Relaxed structures: R-3 ZnTiO3(0001) on R-3m Bi2Te3(0001)

3 cells of ZnTiO3(0001) on 4 of Bi2Te3(0001), with [01-10] along [1-210]; the film is strained by +0.1% and +0.1% in the plane and +0.1% along its normal. The learned potential PET-MAD placed the film on the substrate, for up to three pairs of terminations. DFT then relaxed up to 6 Å on each side of the interface, with the rest of the substrate held and the rest of the film rigid, and the same atoms of each slab alone.

The interface (24 Bi, 72 O, 36 Te, 24 Ti and 24 Zn atoms), relaxed in r2SCAN+rVV10:
180
Lattice="8.7864 0 0 -4.3932 7.6092 0 0 0 61.44" pbc="T T F"
Te 0.007 0.005 6.8
Te 4.4 0.005 6.8
Te -2.189 3.81 6.8
Te 2.204 3.81 6.8
Bi 2.203 1.273 8.507
Bi 6.597 1.273 8.507
Bi 0.007 5.078 8.507
Bi 4.4 5.078 8.507
Te 0.003 2.54 10.571
Te 4.397 2.54 10.571
Te -2.193 6.345 10.571
Te 2.2 6.345 10.571
Bi 0 0 12.607
Bi 4.393 0 12.607
Bi -2.197 3.805 12.607
Bi 2.197 3.805 12.607
Te 2.197 1.268 14.326
Te 6.59 1.268 14.326
Te 0 5.073 14.326
Te 4.393 5.073 14.326
Te 0 2.536 17.339
Te 4.393 2.536 17.339
Te -2.197 6.341 17.339
Te 2.197 6.341 17.339
Bi 0 0 19.058
Bi 4.393 0 19.058
Bi -2.197 3.805 19.058
Bi 2.197 3.805 19.058
Te 2.197 1.268 21.096
Te 6.59 1.268 21.096
Te 0 5.073 21.096
Te 4.393 5.073 21.096
Bi 0 2.536 23.134
Bi 4.393 2.536 23.134
Bi -2.197 6.341 23.134
Bi 2.197 6.341 23.134
Te 0 0 24.853
Te 4.393 0 24.853
Te -2.197 3.805 24.853
Te 2.197 3.805 24.853
Te 2.197 1.268 27.866
Te 6.59 1.268 27.866
Te 0 5.073 27.866
Te 4.393 5.073 27.866
Bi 0 2.536 29.585
Bi 4.393 2.536 29.585
Bi -2.197 6.341 29.585
Bi 2.197 6.341 29.585
Te 4.411 0.023 31.633
Te 2.162 3.819 31.635
Te 6.584 3.808 31.623
Te 4.393 7.588 31.63
Bi 6.537 1.243 33.669
Bi 2.185 1.275 33.698
Bi 0.058 5.047 33.665
Bi 4.385 5.134 33.671
Te 4.386 2.501 35.387
Te 0.033 2.567 35.389
Te 2.19 6.346 35.422
Te -2.244 6.37 35.381
Zn 5.185 1.324 38.015
Zn 0.816 3.826 38.025
Zn -3.56 6.4 37.994
O 3.579 0.406 38.378
O 6.77 0.368 38.38
O 0.842 0.637 38.382
O 2.413 2.894 38.375
O 5.267 3.163 38.444
O 3.608 5.508 38.382
O 0.851 5.676 38.385
O -0.816 2.977 38.451
O -2.009 5.412 38.454
Ti -0.659 1.311 39.247
Ti 3.749 3.859 39.243
Ti -0.648 6.381 39.248
Ti 2.278 1.314 39.678
Ti -2.114 3.851 39.741
Ti 2.278 6.386 39.675
O 0.766 2.021 40.568
O 6.821 2.167 40.604
O 3.648 2.272 40.565
O 5.139 4.561 40.604
O 2.421 4.719 40.558
O -0.732 4.82 40.606
O 0.765 7.097 40.56
O -1.968 7.26 40.57
O 3.65 7.344 40.56
Zn 5.199 1.309 41.43
Zn 0.824 3.846 41.431
Zn -3.579 6.396 41.428
Zn -0.654 1.317 42.17
Zn 3.748 3.852 42.168
Zn -0.65 6.382 42.17
O 0.905 0.34 42.999
O 6.516 0.455 43
O 3.811 0.611 42.999
O 5.299 2.876 42.999
O 2.123 2.991 43
O -0.582 3.148 42.999
O 0.905 5.412 42.999
O -2.27 5.528 43
O 3.811 5.684 42.999
Ti 2.28 1.314 43.821
Ti -2.113 3.85 43.821
Ti 2.28 6.387 43.821
Ti 5.209 1.314 44.372
Ti 0.815 3.851 44.372
Ti -3.578 6.387 44.372
O 3.677 2.016 45.193
O 0.972 2.173 45.193
O 6.582 2.288 45.194
O -0.716 4.552 45.193
O 5.365 4.71 45.193
O 2.189 4.825 45.194
O 3.677 7.089 45.193
O 0.972 7.246 45.193
O -2.205 7.361 45.194
Zn -0.649 1.314 46.026
Zn 3.744 3.85 46.026
Zn -0.649 6.386 46.026
Zn 2.28 1.314 46.777
Zn -2.114 3.851 46.777
Zn 2.279 6.387 46.777
O 3.834 0.34 47.61
O 0.659 0.455 47.611
O 6.74 0.611 47.61
O -0.559 2.876 47.61
O 5.052 2.991 47.611
O 2.346 3.148 47.61
O 3.834 5.412 47.61
O 0.659 5.528 47.611
O -2.047 5.684 47.61
Ti 5.209 1.314 48.432
Ti 0.815 3.85 48.432
Ti -3.578 6.387 48.432
Ti -0.649 1.314 48.983
Ti 3.744 3.851 48.983
Ti -0.649 6.387 48.983
O 6.606 2.016 49.805
O 3.901 2.173 49.804
O 0.724 2.288 49.805
O 2.213 4.552 49.805
O -0.492 4.71 49.804
O 5.117 4.825 49.805
O -2.18 7.089 49.805
O 3.901 7.246 49.804
O 0.724 7.361 49.805
Zn 2.28 1.314 50.646
Zn -2.113 3.85 50.646
Zn 2.28 6.386 50.646
Zn 5.211 1.315 51.363
Zn 0.818 3.852 51.363
Zn -3.576 6.388 51.363
O 6.759 0.358 52.226
O 3.608 0.453 52.225
O 0.875 0.599 52.224
O 2.366 2.894 52.226
O -0.785 2.989 52.225
O 5.268 3.135 52.224
O -2.027 5.431 52.226
O 3.608 5.526 52.225
O 0.875 5.672 52.224
Ti -0.646 1.314 53.091
Ti 3.747 3.851 53.091
Ti -0.646 6.387 53.091
Ti 2.283 1.314 53.579
Ti -2.11 3.851 53.579
Ti 2.283 6.387 53.579
O 0.769 1.995 54.404
O 6.84 2.2 54.403
O 3.631 2.283 54.401
O 5.162 4.532 54.404
O 2.446 4.737 54.403
O -0.763 4.819 54.401
O 0.769 7.068 54.404
O -1.947 7.273 54.403
O 3.631 7.356 54.401
Zn 5.212 1.312 54.631
Zn 0.818 3.849 54.631
Zn -3.575 6.385 54.631

The strained slab of R-3 ZnTiO3(0001) alone (72 O, 24 Ti and 24 Zn atoms), relaxed in r2SCAN+rVV10:
120
Lattice="8.7864 0 0 -4.3932 7.6092 0 0 0 30.24" pbc="T T F"
Zn 5.213 1.315 6.888
Zn 0.819 3.851 6.888
Zn -3.574 6.387 6.888
O 6.793 0.348 7.118
O 3.585 0.429 7.118
O 0.866 0.63 7.118
O 2.4 2.885 7.118
O -0.808 2.966 7.118
O 5.259 3.167 7.118
O -1.993 5.421 7.118
O 3.585 5.502 7.118
O 0.866 5.703 7.118
Ti -0.645 1.315 7.941
Ti 3.748 3.851 7.941
Ti -0.645 6.388 7.941
Ti 2.284 1.315 8.42
Ti -2.109 3.851 8.42
Ti 2.284 6.388 8.42
O 0.762 2.031 9.292
O 6.818 2.176 9.292
O 3.664 2.275 9.292
O 5.155 4.567 9.292
O 2.425 4.712 9.292
O -0.729 4.812 9.292
O 0.762 7.103 9.292
O -1.968 7.248 9.292
O 3.664 7.348 9.292
Zn 5.212 1.315 10.163
Zn 0.819 3.852 10.163
Zn -3.574 6.388 10.163
Zn -0.646 1.316 10.875
Zn 3.747 3.853 10.875
Zn -0.646 6.389 10.875
O 0.909 0.342 11.718
O 6.52 0.457 11.719
O 3.814 0.614 11.718
O 5.302 2.878 11.718
O 2.126 2.994 11.719
O -0.579 3.15 11.718
O 0.909 5.415 11.718
O -2.267 5.53 11.719
O 3.814 5.686 11.718
Ti 2.283 1.316 12.54
Ti -2.11 3.853 12.54
Ti 2.283 6.389 12.54
Ti 5.212 1.317 13.091
Ti 0.819 3.853 13.091
Ti -3.575 6.39 13.091
O 3.68 2.018 13.912
O 0.975 2.176 13.912
O 6.585 2.291 13.913
O -0.713 4.555 13.912
O 5.369 4.712 13.912
O 2.192 4.827 13.913
O 3.68 7.091 13.912
O 0.975 7.248 13.912
O -2.201 7.364 13.913
Zn -0.646 1.316 14.745
Zn 3.747 3.853 14.745
Zn -0.646 6.389 14.745
Zn 2.283 1.317 15.496
Zn -2.111 3.853 15.496
Zn 2.283 6.389 15.496
O 3.837 0.342 16.329
O 0.662 0.457 16.33
O 6.743 0.614 16.329
O -0.556 2.878 16.329
O 5.055 2.994 16.33
O 2.35 3.15 16.329
O 3.837 5.415 16.329
O 0.662 5.53 16.33
O -2.044 5.686 16.329
Ti 5.212 1.316 17.151
Ti 0.819 3.853 17.151
Ti -3.575 6.389 17.151
Ti -0.646 1.317 17.702
Ti 3.747 3.853 17.702
Ti -0.646 6.39 17.702
O 6.609 2.018 18.524
O 3.904 2.176 18.523
O 0.727 2.291 18.524
O 2.216 4.555 18.524
O -0.489 4.712 18.523
O 5.121 4.827 18.524
O -2.177 7.091 18.524
O 3.904 7.248 18.523
O 0.727 7.364 18.524
Zn 2.283 1.316 19.365
Zn -2.11 3.852 19.365
Zn 2.283 6.389 19.365
Zn 5.214 1.317 20.082
Zn 0.821 3.854 20.082
Zn -3.572 6.39 20.082
O 6.763 0.36 20.945
O 3.611 0.455 20.944
O 0.878 0.601 20.943
O 2.37 2.897 20.945
O -0.782 2.992 20.944
O 5.271 3.138 20.943
O -2.024 5.433 20.945
O 3.611 5.528 20.944
O 0.878 5.674 20.943
Ti -0.643 1.317 21.81
Ti 3.75 3.853 21.81
Ti -0.643 6.39 21.81
Ti 2.286 1.317 22.298
Ti -2.107 3.853 22.298
Ti 2.286 6.389 22.298
O 0.772 1.998 23.123
O 6.843 2.203 23.122
O 3.634 2.285 23.12
O 5.166 4.534 23.123
O 2.45 4.739 23.122
O -0.759 4.822 23.12
O 0.772 7.07 23.123
O -1.944 7.276 23.122
O 3.634 7.358 23.12
Zn 5.215 1.314 23.35
Zn 0.822 3.851 23.35
Zn -3.571 6.387 23.35
